Relaxed point defects in NaScTiO4 (Pnma)

Each is one defect in a periodic cell, named by the atoms that it adds and removes. Nearby atoms may have rearranged, and its site needn't be the most stable one. Unless it was free, the lattice is the bulk crystal's, which may come from another functional.

One interstitial Na atom (Na17O64Sc16Ti16, charge +1), loosely relaxed in r2SCAN+rVV10:
113
Lattice="-9.4059 -6.0757 0 9.4059 -6.0757 0 0 -6.0757 10.7902" pbc="T T T"
O -3.603 -8.357 0.224
O 5.768 -8.354 0.225
O 5.773 -5.361 0.217
O -3.631 -5.273 0.218
O -0.653 -8.356 0.638
O -0.708 -11.421 0.693
O -0.707 -5.288 0.693
O -0.713 -2.279 0.708
Sc -5.516 -8.354 1.099
Sc 3.865 -8.355 1.096
Sc -5.539 -5.315 1.091
Sc 3.866 -5.322 1.091
Ti 0.531 -9.875 1.226
Ti -8.868 -6.836 1.24
Ti 0.531 -6.826 1.224
Ti 0.538 -3.789 1.241
Na 6.964 -7.014 1.58
Na -2.442 -3.602 1.582
O 1.737 -11.386 1.675
O 1.724 -8.356 1.688
O 1.737 -5.325 1.677
O 1.756 -2.279 1.664
Na -2.459 -10.59 1.766
Na -2.456 -6.09 1.779
Na -2.312 -8.335 1.907
O -4.938 -9.872 2.462
O 4.387 -9.88 2.477
O -4.929 -6.836 2.462
O 4.384 -6.831 2.477
O -0.493 -9.846 2.845
O -0.496 -6.863 2.842
O -0.373 -12.902 2.888
O -0.376 -3.807 2.889
O 6.455 -8.354 3.724
O -2.951 -11.405 3.809
Na 2.289 -9.874 3.776
Na -7.147 -6.83 3.766
Na 2.289 -6.841 3.774
O -2.951 -5.301 3.818
Na 2.261 -3.793 3.765
O -2.959 -8.355 3.943
Ti 5.242 -9.858 4.149
Ti 5.241 -6.834 4.147
Ti -4.188 -9.872 4.195
Ti -4.188 -6.821 4.198
Sc -0.8 -11.394 4.309
Sc 8.599 -8.352 4.286
Sc -0.797 -5.319 4.312
Sc -0.784 -8.353 4.356
O 3.975 -11.399 4.671
O -5.448 -8.354 4.671
O 3.991 -8.355 4.668
O 3.976 -5.313 4.67
O 1.105 -11.386 5.121
O -8.306 -8.354 5.123
O 1.115 -8.356 5.128
O 1.108 -5.324 5.119
O -1.111 -12.915 5.643
O 8.297 -9.871 5.641
O -1.092 -9.882 5.669
O -1.092 -6.829 5.671
O -4.011 -12.913 6.118
O -4.027 -9.875 6.145
O 5.395 -9.874 6.118
O -4.026 -6.836 6.148
Sc 0.803 -12.911 6.477
Sc -8.601 -9.875 6.477
Sc 0.82 -9.876 6.5
Sc 0.82 -6.835 6.498
Ti 4.152 -8.364 6.649
Ti -5.271 -11.41 6.65
Ti 4.133 -11.393 6.651
Ti -5.299 -8.364 6.653
Na -2.287 -14.436 6.987
O 2.919 -12.907 7.044
Na -2.286 -11.4 6.999
Na 7.12 -11.39 6.999
O -6.487 -9.883 7.043
O 2.934 -9.871 7.049
Na -2.306 -8.359 6.991
O 2.935 -6.843 7.047
O 0.347 -14.431 7.863
O 0.333 -11.394 7.867
O 0.333 -8.355 7.871
O 0.333 -5.317 7.866
O -4.402 -11.403 8.303
O 5.003 -11.384 8.304
O -4.428 -8.356 8.303
O 5.022 -8.355 8.307
O -1.761 -15.95 9.116
O -1.76 -12.914 9.116
O -1.769 -9.869 9.128
O -1.769 -6.843 9.128
Na 2.414 -14.431 9.171
Na -6.98 -11.396 9.168
Na 2.427 -11.385 9.17
Na 2.431 -8.35 9.172
Ti -0.561 -14.441 9.487
Ti -0.548 -11.391 9.514
Ti 8.858 -11.412 9.512
Ti -0.554 -8.364 9.513
Sc -3.9 -12.905 9.686
Sc 5.471 -12.917 9.659
Sc -3.934 -9.87 9.659
Sc 5.505 -9.882 9.684
O 0.706 -15.974 10.062
O 0.707 -12.888 10.062
O 0.707 -9.868 10.061
O 0.706 -6.841 10.059
O -5.818 -12.914 10.542
O 3.56 -12.916 10.538
O -5.845 -9.872 10.539
O 3.587 -9.871 10.543

One interstitial Sc atom (Na16O64Sc17Ti16, charge +3), loosely relaxed in r2SCAN+rVV10:
113
Lattice="-9.4059 -6.0757 0 9.4059 -6.0757 0 0 -6.0757 10.7902" pbc="T T T"
Sc -2.114 -6.836 0.145
O -3.604 -8.208 0.194
O -3.604 -5.465 0.194
O 5.857 -8.374 0.261
O 5.857 -5.298 0.26
O -0.688 -11.365 0.706
O -0.764 -8.293 0.695
O -0.765 -5.377 0.695
O -0.687 -2.308 0.705
Sc -5.549 -8.357 1.145
Sc 3.952 -8.365 1.128
Sc -5.55 -5.315 1.144
Sc 3.953 -5.306 1.128
Ti -8.894 -6.84 1.229
Ti 0.545 -9.91 1.295
Ti 0.664 -6.839 1.285
Ti 0.546 -3.77 1.298
Na -2.419 -9.916 1.632
Na 6.962 -6.833 1.648
Na -2.419 -3.759 1.633
O 1.746 -11.381 1.68
O 1.764 -8.368 1.652
O 1.764 -5.306 1.653
O 1.745 -2.293 1.682
Na -2.587 -6.832 2.404
O 4.418 -9.909 2.493
O -4.988 -9.838 2.493
O -4.983 -6.835 2.48
O 4.401 -6.835 2.497
O -0.355 -12.911 2.874
O -0.346 -9.85 2.897
O -0.314 -6.835 2.902
O -0.348 -3.822 2.898
Na -7.215 -6.834 3.692
O -2.939 -11.386 3.751
Na 2.324 -9.859 3.784
O 6.467 -8.358 3.751
Na 2.298 -6.827 3.816
Na 2.327 -3.805 3.792
O -2.941 -8.377 3.868
O -2.947 -5.295 3.873
Ti -4.089 -9.86 4.161
Ti 5.316 -9.871 4.16
Ti 5.259 -6.827 4.165
Sc -0.808 -11.394 4.296
Sc -0.77 -8.351 4.338
Sc 8.597 -8.351 4.297
Ti -4.349 -6.826 4.296
Sc -0.772 -5.318 4.34
O 3.949 -11.418 4.704
O -5.45 -8.329 4.703
O 3.993 -8.35 4.666
O 3.993 -5.321 4.666
O 1.123 -11.378 5.079
O -8.282 -8.368 5.079
O 1.143 -8.337 5.155
O 1.141 -5.332 5.156
O -1.07 -12.91 5.638
O -1.074 -9.882 5.654
O 8.331 -9.862 5.656
O -1.067 -6.835 5.678
O -4.005 -12.91 6.128
O -4.007 -9.86 6.118
O 5.397 -9.885 6.117
O -3.988 -6.833 6.19
Sc 0.892 -12.911 6.397
Sc -8.56 -9.875 6.452
Sc 0.846 -9.871 6.451
Sc 0.824 -6.836 6.533
Ti -5.285 -11.384 6.582
Ti 4.117 -8.376 6.582
Ti 4.166 -11.39 6.698
Ti -5.24 -8.369 6.695
Na -2.27 -14.406 7.022
Na -2.262 -11.412 7.025
Na 7.134 -11.379 6.97
O -6.458 -9.865 7.049
O 2.947 -9.883 7.05
Na -2.277 -8.366 6.971
O 2.968 -12.911 7.082
O 2.972 -6.835 7.12
O 0.443 -14.406 7.813
O 0.438 -11.415 7.811
O 0.339 -8.384 7.892
O 0.341 -5.288 7.892
O -4.392 -11.307 8.267
O 5.013 -8.442 8.266
O 5.031 -11.378 8.352
O -4.374 -8.369 8.35
O -1.693 -15.921 9.134
O -1.71 -12.914 9.07
O -1.693 -9.901 9.136
O -1.758 -6.835 9.105
Na 2.57 -14.398 9.181
Na 2.572 -11.417 9.184
Na -7.035 -11.298 9.169
Na 2.368 -8.453 9.17
Ti -0.311 -14.533 9.435
Sc -4.403 -12.913 9.423
Ti -0.308 -11.287 9.438
Ti 8.84 -11.418 9.511
Ti -0.569 -8.326 9.51
Sc 5.527 -12.913 9.716
Sc -3.843 -9.879 9.689
Sc 5.563 -9.868 9.69
O 0.775 -15.921 10.077
O 0.77 -12.911 10.067
O 0.778 -9.904 10.079
O 0.673 -6.836 10.054
O -5.996 -12.913 10.554
O 3.644 -12.911 10.582
O -5.744 -9.898 10.563
O 3.662 -9.849 10.564

One interstitial Ti atom (Na16O64Sc16Ti17, charge +4), loosely relaxed in r2SCAN+rVV10:
113
Lattice="-9.4059 -6.0757 0 9.4059 -6.0757 0 0 -6.0757 10.7902" pbc="T T T"
O -3.383 -8.361 0.224
O 5.769 -8.36 0.219
O -3.676 -5.37 0.232
O 5.732 -5.274 0.231
O -0.762 -11.455 0.673
O -0.656 -8.358 0.736
O -0.763 -5.266 0.676
O -0.731 -2.284 0.742
Sc 3.893 -8.358 1.086
Sc -5.563 -5.318 1.128
Sc 3.846 -5.328 1.13
Ti 0.585 -9.838 1.281
Ti 0.588 -6.872 1.285
Ti -9.09 -6.718 1.339
Ti 0.31 -3.919 1.342
Sc -4.91 -8.359 1.44
O 1.701 -11.422 1.639
Na -2.347 -10.001 1.62
Na 6.839 -6.877 1.614
Na -2.346 -6.731 1.617
O 1.701 -5.296 1.643
Na -2.572 -3.773 1.615
O 1.768 -8.359 1.691
O 1.793 -2.29 1.709
O -5.017 -9.982 2.544
O 4.377 -9.893 2.45
O 4.378 -6.827 2.453
O -5.02 -6.738 2.547
O -0.332 -9.917 2.882
O -0.333 -6.801 2.882
O -0.381 -12.943 2.98
O -0.386 -3.774 2.982
O -2.983 -8.359 3.624
O -2.935 -11.415 3.75
O 6.45 -8.359 3.718
O -2.936 -5.305 3.749
Na 2.286 -9.88 3.832
Na -7.121 -6.849 3.793
Na 2.293 -6.832 3.836
Na 2.282 -3.793 3.794
Ti 5.246 -9.88 4.114
Ti 5.252 -6.836 4.116
Ti -4.106 -9.901 4.228
Sc -0.827 -8.359 4.245
Ti -4.101 -6.815 4.226
Sc -0.833 -11.399 4.335
Sc -0.833 -5.319 4.335
Sc 8.53 -8.358 4.398
O 3.994 -8.361 4.612
O 4.016 -11.382 4.689
O -5.381 -8.361 4.673
O 4.018 -5.333 4.689
O 1.086 -11.405 5.139
O 1.064 -8.358 5.103
O 1.084 -5.313 5.139
O -8.32 -8.359 5.16
O -1.143 -9.859 5.617
O -1.145 -6.859 5.617
O -1.111 -12.901 5.71
O 8.296 -9.892 5.708
O -3.959 -12.948 6.104
O -3.981 -9.876 6.137
O 5.451 -9.848 6.104
O -3.983 -6.841 6.136
Sc 0.77 -9.874 6.439
Sc 0.768 -6.844 6.44
Sc 0.822 -12.916 6.495
Sc -8.583 -9.878 6.495
Ti 4.322 -8.367 6.517
Ti -5.321 -11.415 6.642
Ti 4.084 -11.393 6.642
Ti -5.244 -8.366 6.633
O 2.939 -9.893 6.937
O 2.935 -6.823 6.937
O 2.947 -12.914 7.049
Na -2.339 -11.391 6.965
Na 7.07 -11.403 6.962
O -6.458 -9.883 7.049
Na -2.27 -8.361 6.995
Na -2.199 -14.441 7.083
O 0.37 -14.434 7.915
O 0.35 -11.358 7.903
O 0.278 -8.359 7.865
O 0.347 -5.358 7.902
O -4.416 -11.435 8.311
O 4.988 -11.361 8.311
O -4.379 -8.359 8.304
O 4.955 -8.359 8.332
Na 2.501 -8.356 8.428
O -1.757 -15.958 9.079
Na 2.481 -14.431 9.13
O -1.751 -12.903 9.084
Na -6.998 -11.359 9.17
Na 2.412 -11.423 9.168
O -1.716 -9.885 9.187
O -1.716 -6.828 9.188
Ti -0.591 -11.464 9.46
Ti 8.81 -11.306 9.458
Ti -0.6 -8.352 9.514
Ti -0.465 -14.422 9.561
Sc -3.857 -12.921 9.64
Sc 5.547 -9.874 9.639
Sc 5.459 -12.905 9.673
Sc -3.948 -9.89 9.673
O 0.68 -15.978 10.075
O 0.683 -12.888 10.075
O 0.924 -9.703 10.126
O 0.929 -7.027 10.127
O 3.555 -12.892 10.54
O -5.851 -9.902 10.541
O -5.834 -13.131 10.644
O 3.573 -9.671 10.641
Ti 2.184 -8.367 10.767

O in place of one Na atom (Na15O65Sc16Ti16, charge +1), loosely relaxed in r2SCAN+rVV10:
112
Lattice="-9.4059 -6.0757 0 9.4059 -6.0757 0 0 -6.0757 10.7902" pbc="T T T"
O 5.809 -5.313 0.249
O -3.6 -8.356 0.254
O 5.805 -8.349 0.252
O -3.598 -5.315 0.255
O -0.699 -11.39 0.705
O -0.701 -8.343 0.732
O -0.695 -5.314 0.728
O -0.701 -2.288 0.733
Sc -5.505 -8.355 1.101
Sc 3.9 -8.348 1.1
Sc -5.504 -5.316 1.096
Sc 3.905 -5.315 1.102
Ti 0.552 -9.875 1.223
Ti -8.845 -6.821 1.22
Ti 0.579 -6.837 1.213
Ti 0.575 -3.784 1.209
Na -2.439 -9.883 1.597
Na -2.435 -6.835 1.595
Na 6.969 -6.822 1.586
Na -2.439 -3.797 1.597
O 1.747 -11.39 1.661
O 1.752 -8.353 1.661
O 1.751 -5.316 1.674
O 1.752 -2.275 1.66
O -5.017 -9.869 2.482
O 4.365 -9.866 2.477
O -5.04 -6.839 2.478
O 4.388 -6.836 2.483
O -0.358 -12.905 2.921
O -0.359 -9.872 2.924
O -0.338 -6.855 2.919
O -0.337 -3.774 2.919
O -2.95 -11.39 3.75
O -2.926 -5.314 3.698
Na 2.254 -9.87 3.797
O 6.471 -8.377 3.773
O -2.935 -8.327 3.773
Na -7.148 -6.839 3.799
Na 2.272 -6.831 3.777
Na 2.267 -3.793 3.774
Ti -4.17 -9.868 4.15
Ti 5.226 -9.883 4.124
Ti -4.177 -6.814 4.123
Ti 5.238 -6.826 4.148
Sc -0.743 -5.31 4.119
Sc -0.838 -8.411 4.217
Sc 8.568 -8.29 4.206
Sc -0.84 -11.389 4.313
O 4.007 -11.392 4.641
O -5.429 -8.363 4.666
O 3.977 -8.344 4.667
O 3.996 -5.314 4.668
O 1.082 -5.315 5.134
O 1.066 -11.393 5.15
O -8.421 -8.443 5.161
O 0.992 -8.27 5.161
O -1.144 -12.95 5.642
O -1.141 -9.834 5.647
O -1.153 -6.578 5.838
O -1.161 -4.079 5.857
O -3.996 -12.903 6.115
O -3.998 -9.88 6.117
O 5.378 -9.859 6.111
O -4.025 -6.852 6.11
O -1.894 -5.331 6.251
Sc 0.772 -12.924 6.501
Sc 0.779 -9.863 6.502
Ti -5.182 -11.397 6.648
Sc -8.479 -9.902 6.574
Ti 4.132 -8.381 6.645
Ti -5.272 -8.332 6.645
Sc 0.931 -6.809 6.571
Ti 4.259 -11.398 6.65
O 2.918 -12.939 6.996
Na -2.258 -11.392 7.026
O 2.92 -9.848 6.999
Na -2.307 -14.54 7.052
O -6.451 -9.882 7.06
Na -2.304 -8.237 7.065
O 2.955 -6.825 7.061
O 0.323 -14.448 7.879
O 0.3 -11.393 7.872
O 0.326 -8.335 7.881
O 0.434 -5.319 7.94
O -4.342 -11.391 8.312
O 5.021 -8.358 8.305
O -4.385 -8.348 8.305
O 4.901 -11.391 8.361
Na 2.463 -11.385 9.139
O -1.749 -15.929 9.194
Na 2.447 -14.419 9.182
O -1.746 -12.908 9.163
Na -6.963 -11.392 9.207
O -1.746 -9.874 9.161
Na 2.449 -8.356 9.187
O -1.747 -6.857 9.193
Ti -0.57 -11.397 9.543
Ti 8.804 -11.394 9.497
Ti -0.545 -14.443 9.554
Ti -0.543 -8.353 9.554
Sc -3.902 -12.915 9.692
Sc 5.503 -12.907 9.687
Sc -3.901 -9.867 9.692
Sc 5.504 -9.872 9.686
O 0.72 -15.93 10.089
O 0.727 -12.908 10.075
O 0.729 -9.873 10.075
O 0.718 -6.849 10.089
O -5.81 -12.909 10.54
O 3.59 -12.909 10.547
O -5.809 -9.872 10.538
O 3.592 -9.871 10.549

O in place of one Na atom (Na15O65Sc16Ti16, charge -1), loosely relaxed in r2SCAN+rVV10:
112
Lattice="-9.4059 -6.0757 0 9.4059 -6.0757 0 0 -6.0757 10.7902" pbc="T T T"
O -3.602 -8.37 0.261
O 5.819 -8.367 0.263
O -3.583 -5.335 0.26
O 5.809 -5.326 0.261
O -0.68 -11.399 0.672
O -0.705 -5.322 0.737
O -0.696 -2.299 0.742
O -0.695 -8.344 0.752
Sc -5.515 -8.372 1.099
Sc -5.468 -5.316 1.139
Sc 3.885 -5.326 1.099
Ti 0.58 -9.844 1.249
Sc 3.934 -8.373 1.153
Ti -8.814 -6.793 1.188
Ti 0.542 -6.801 1.289
Ti 0.551 -3.777 1.266
O 1.785 -11.389 1.642
Na -2.419 -9.892 1.601
Na -2.434 -6.852 1.637
Na 7.004 -6.846 1.58
Na -2.441 -3.817 1.613
O 1.769 -8.359 1.675
O 1.763 -5.319 1.653
O 1.76 -2.276 1.66
O -5.049 -9.887 2.483
O 4.47 -9.892 2.524
O -5.084 -6.875 2.491
O 4.302 -6.817 2.505
O -0.317 -12.838 2.862
O -0.331 -9.893 2.886
O -0.322 -6.799 2.944
O -0.274 -3.832 2.936
O 6.447 -8.243 3.543
O -2.954 -5.44 3.645
O -2.954 -11.382 3.738
O -2.961 -8.386 3.74
Na 2.367 -9.895 3.828
Na -7.139 -6.859 3.784
Na 2.26 -6.834 3.803
Na 2.242 -3.849 3.796
Ti -4.171 -9.85 4.144
Sc 8.649 -8.253 4.135
Ti -4.191 -6.819 4.133
Ti 5.256 -6.817 4.122
Ti 5.41 -9.856 4.221
Sc -0.822 -11.364 4.295
Sc -0.795 -8.369 4.271
Sc -0.896 -5.316 4.402
O 4.043 -11.403 4.664
O -5.449 -8.39 4.681
O 4.065 -8.39 4.685
O 3.974 -5.328 4.684
O 1.104 -11.418 5.134
O 7.482 -9.63 5.093
O 1.132 -8.377 5.137
O -8.4 -8.447 5.157
O 1.06 -5.299 5.176
O -1.112 -12.923 5.608
O -1.104 -9.874 5.647
O -1.081 -6.921 5.614
O -3.984 -12.904 6.111
O -4.003 -9.89 6.119
O -4.022 -6.879 6.123
O 8.149 -10.318 6.237
O 5.322 -9.912 6.183
Sc 0.777 -12.933 6.491
Sc 0.807 -9.893 6.492
Sc 0.772 -6.854 6.497
Ti -5.212 -11.473 6.635
Sc -8.518 -9.912 6.597
Ti 4.247 -11.479 6.664
Ti -5.27 -8.413 6.655
Ti 4.089 -8.433 6.658
O 2.921 -12.964 7.014
Na -2.261 -11.36 7.013
Na -2.279 -8.168 7.028
O 2.936 -6.855 7.03
Na -2.299 -14.501 7.056
O -6.463 -9.899 7.083
O 2.899 -9.874 7.063
O 0.331 -14.431 7.892
O 0.304 -11.416 7.871
O 0.309 -8.375 7.876
O 0.418 -5.35 7.94
O -4.364 -11.406 8.32
O -4.388 -8.368 8.322
O 5.006 -8.363 8.311
O 4.9 -11.42 8.384
O -1.749 -15.935 9.234
Na 2.46 -14.424 9.215
O -1.753 -12.92 9.162
Na -6.966 -11.396 9.216
Na 2.454 -11.391 9.151
O -1.756 -9.896 9.168
Na 2.437 -8.351 9.176
O -1.755 -6.873 9.2
Ti 8.787 -11.429 9.49
Ti -0.514 -14.466 9.576
Ti -0.545 -11.445 9.55
Ti -0.533 -8.419 9.552
Sc -3.897 -12.927 9.696
Sc 5.506 -12.927 9.702
Sc -3.896 -9.886 9.696
Sc 5.506 -9.887 9.685
O 0.733 -15.917 10.079
O 0.719 -12.906 10.087
O 0.717 -9.885 10.069
O 0.726 -6.87 10.067
O 3.589 -9.88 10.536
O -5.802 -12.91 10.553
O 3.604 -12.939 10.564
O -5.793 -9.884 10.573

O in place of one Na atom (Na15O65Sc16Ti16, charge -3), loosely relaxed in r2SCAN+rVV10:
112
Lattice="-9.4059 -6.0757 0 9.4059 -6.0757 0 0 -6.0757 10.7902" pbc="T T T"
O -3.605 -8.356 0.225
O 5.801 -8.353 0.224
O -3.58 -5.317 0.231
O 5.816 -5.316 0.258
O -0.685 -11.395 0.567
O -0.657 -8.297 0.785
O -0.689 -5.318 0.75
O -0.658 -2.332 0.784
Sc -5.494 -5.315 1.043
Sc -5.491 -8.364 1.054
Sc 3.916 -8.342 1.053
Sc 3.921 -5.315 1.071
Ti 0.561 -9.864 1.18
Ti -8.858 -6.822 1.173
Ti 0.567 -6.819 1.295
Ti 0.576 -3.793 1.298
Na -2.393 -9.857 1.512
Na 7.007 -6.859 1.512
O 1.769 -11.391 1.612
Na -2.417 -6.84 1.598
Na -2.41 -3.807 1.591
O 1.786 -8.361 1.69
O 1.8 -5.317 1.72
O 1.786 -2.274 1.689
O 4.393 -9.875 2.439
O -5.012 -6.832 2.436
O -5.01 -9.867 2.466
O 4.394 -6.84 2.465
O -0.349 -12.892 2.867
O -0.349 -9.892 2.865
O -0.32 -6.799 2.946
O -0.318 -3.833 2.944
O -2.94 -11.39 3.716
Na 2.25 -9.859 3.73
O 6.46 -8.365 3.718
O -2.945 -8.341 3.718
Na -7.161 -6.849 3.721
O -2.96 -5.313 3.715
Na 2.271 -6.816 3.783
Na 2.278 -3.818 3.785
Ti -4.131 -9.852 4.115
Ti 5.215 -9.877 4.113
Ti -4.201 -6.8 4.116
Ti 5.267 -6.828 4.116
Sc -0.806 -11.391 4.251
Sc -0.803 -8.361 4.262
Sc 8.603 -8.348 4.262
Sc -0.878 -5.314 4.373
O 3.969 -11.393 4.584
O -5.413 -8.354 4.629
O 3.992 -8.352 4.629
O 4 -5.318 4.647
O 1.1 -11.392 5.085
O -8.304 -8.363 5.104
O 1.1 -8.346 5.104
O 1.09 -5.316 5.163
O -1.117 -12.909 5.616
O -1.119 -9.875 5.616
O 8.308 -9.826 5.625
O -1.097 -6.88 5.622
O -3.998 -12.909 6.081
O -3.997 -9.875 6.08
O 5.362 -9.895 6.1
O -4.044 -6.812 6.104
Sc 0.798 -12.905 6.457
Sc -8.635 -9.871 6.491
Sc 0.797 -9.879 6.457
Sc 0.77 -6.838 6.492
Ti -5.231 -11.394 6.632
Ti -5.285 -8.356 6.602
Ti 4.12 -8.358 6.602
Ti 4.202 -11.394 6.655
O 2.9 -12.992 6.915
O 2.898 -9.791 6.916
Na -2.241 -11.396 7.008
O -6.47 -9.888 7.021
O 2.936 -6.82 7.021
Na 7.14 -8.633 7.094
Na -2.263 -8.086 7.085
O 0.377 -14.4 7.837
O 0.376 -8.384 7.837
O 0.367 -11.392 7.862
O 0.233 -5.315 7.901
O -4.33 -11.392 8.271
O 5.011 -8.366 8.272
O -4.393 -8.343 8.271
O 4.434 -11.39 8.417
O 6.77 -11.39 8.45
Na 2.535 -14.397 9.115
Na 2.536 -8.378 9.115
O -1.713 -12.839 9.157
Na -7.132 -11.391 9.228
Na 2.383 -11.387 9.236
O -1.713 -9.944 9.157
Ti 8.399 -11.393 9.304
O -1.721 -15.58 9.409
O -1.72 -7.202 9.408
Ti -0.545 -11.392 9.549
Ti -0.362 -14.374 9.578
Sc 5.576 -12.845 9.574
Sc 5.575 -9.937 9.576
Ti -0.363 -8.409 9.576
Sc -3.844 -12.934 9.663
Sc -3.844 -9.851 9.663
O 0.823 -15.801 10.078
O 0.794 -12.853 10.118
O 0.793 -9.929 10.12
O 0.826 -6.985 10.077
O -5.779 -12.904 10.491
O 3.607 -12.913 10.544
O -5.78 -9.879 10.49
O 3.607 -9.869 10.544

O in place of one Na atom (Na15O65Sc16Ti16, charge +2, atomic moments summing to 0.9 μB), loosely relaxed in r2SCAN+rVV10:
112
Lattice="-9.4059 -6.0757 0 9.4059 -6.0757 0 0 -6.0757 10.7902" pbc="T T T"
O -3.592 -8.361 0.244
O 5.812 -8.346 0.243
O 5.812 -5.316 0.239
O -3.587 -5.315 0.253
O -0.691 -11.393 0.686
O -0.693 -8.344 0.722
O -0.689 -5.316 0.725
O -0.696 -2.288 0.721
Sc -5.49 -8.357 1.1
Sc 3.913 -8.35 1.099
Sc -5.487 -5.315 1.1
Sc 3.914 -5.316 1.098
Ti 0.581 -9.88 1.195
Ti -8.83 -6.824 1.196
Ti 0.588 -6.839 1.18
Ti 0.587 -3.787 1.182
O 1.758 -11.393 1.645
Na -2.427 -9.895 1.574
Na -2.436 -6.848 1.584
Na 6.972 -6.817 1.573
Na -2.442 -3.784 1.583
O 1.753 -8.355 1.656
O 1.749 -5.315 1.679
O 1.753 -2.278 1.656
O -5.01 -9.87 2.486
O 4.391 -9.869 2.481
O -5.015 -6.837 2.482
O 4.394 -6.838 2.486
O -0.346 -12.882 2.897
O -0.345 -9.906 2.896
O -0.346 -6.874 2.909
O -0.345 -3.757 2.91
O -2.952 -11.391 3.75
Na 2.261 -9.877 3.799
O 6.48 -8.381 3.787
O -2.924 -8.323 3.79
Na -7.146 -6.838 3.799
Na 2.269 -6.839 3.775
O -2.896 -5.315 3.761
Na 2.268 -3.79 3.774
Sc -0.737 -5.316 4.028
Ti -4.169 -9.867 4.147
Ti 5.225 -9.871 4.139
Ti -4.178 -6.817 4.137
Ti 5.237 -6.822 4.146
Sc -0.823 -8.465 4.15
Sc 8.579 -8.244 4.156
Sc -0.843 -11.394 4.309
O 4.008 -11.391 4.644
O -5.424 -8.359 4.665
O 3.98 -8.348 4.666
O 3.984 -5.316 4.664
O 1.062 -11.392 5.15
O -8.447 -8.462 5.162
O 0.957 -8.246 5.162
O 0.993 -5.318 5.164
O -1.141 -12.952 5.631
O -1.141 -9.832 5.627
O -1.324 -6.437 5.918
O -1.313 -4.175 5.91
O -3.993 -12.902 6.117
O -3.994 -9.882 6.118
O 5.377 -9.861 6.123
O -4.029 -6.848 6.123
Sc 0.769 -12.917 6.501
Sc 0.767 -9.866 6.501
O -1.792 -5.305 6.532
Ti -5.157 -11.396 6.643
Sc -8.431 -9.888 6.607
Ti 4.143 -8.396 6.648
Ti -5.261 -8.324 6.646
Sc 0.978 -6.82 6.608
Ti 4.234 -11.4 6.651
O 2.912 -12.938 6.998
Na -2.251 -11.397 7.02
O 2.909 -9.846 7
Na -2.323 -14.452 7.061
O -6.446 -9.883 7.058
Na -2.319 -8.327 7.058
O 2.96 -6.825 7.059
O 0.304 -14.454 7.866
O 0.289 -11.392 7.868
O 0.299 -8.328 7.864
O 0.446 -5.317 7.937
O -4.343 -11.392 8.311
O -4.388 -8.356 8.304
O 5.017 -8.352 8.307
O 4.897 -11.391 8.352
O -1.747 -12.91 9.15
Na 2.456 -11.384 9.15
O -1.744 -15.931 9.182
Na 2.452 -14.418 9.189
Na -6.944 -11.397 9.215
O -1.747 -9.872 9.151
Na 2.453 -8.363 9.198
O -1.745 -6.85 9.181
Ti -0.574 -11.39 9.538
Ti 8.813 -11.391 9.507
Ti -0.558 -14.438 9.552
Ti -0.559 -8.344 9.552
Sc -3.902 -12.913 9.698
Sc 5.495 -12.905 9.68
Sc -3.904 -9.871 9.696
Sc 5.497 -9.878 9.681
O 0.724 -15.928 10.072
O 0.73 -12.907 10.061
O 0.73 -9.874 10.062
O 0.724 -6.856 10.071
O -5.804 -12.911 10.548
O -5.806 -9.873 10.547
O 3.588 -12.91 10.553
O 3.59 -9.873 10.554
